Relaxed crystal structures

CeNi (Cmcm), relaxed in r2SCAN:
{"group": "Cmcm", "cell": {"a": 3.581, "b": 11.029, "c": 4.151}, "sites": [["Ce", "4c", 0, 0.1361, 0.25], ["Ni", "4c", 0, 0.4233, 0.25]]}

PuNi4 (C2/m), relaxed in r2SCAN:
{"group": "C2/m", "cell": {"a": 4.847, "b": 8.425, "c": 10.086, "beta": 99.25}, "sites": [["Pu", "2a", 0, 0, 0], ["Pu", "4i", 0.1253, 0, 0.3566], ["Ni", "4g", 0, 0.336, 0], ["Ni", "4i", 0.4327, 0, 0.7991], ["Ni", "8j", 0.1308, 0.3245, 0.4035], ["Ni", "8j", 0.1856, 0.2502, 0.8035]]}

Gd2Ni7 (R-3m), relaxed in r2SCAN:
{"group": "R-3m", "cell": {"a": 4.916, "c": 36.002}, "sites": [["Gd", "6c", 0, 0, 0.3533], ["Gd", "6c", 0, 0, 0.4496], ["Ni", "3a", 0, 0, 0], ["Ni", "6c", 0, 0, 0.1121], ["Ni", "6c", 0, 0, 0.2216], ["Ni", "9d", 0.5, 0, 0.5], ["Ni", "18h", 0.1666, 0.8334, 0.7244]]}

PrNi (Cmcm), relaxed in r2SCAN:
{"group": "Cmcm", "cell": {"a": 3.856, "b": 10.713, "c": 4.311}, "sites": [["Pr", "4c", 0, 0.1369, 0.25], ["Ni", "4c", 0, 0.4322, 0.25]]}
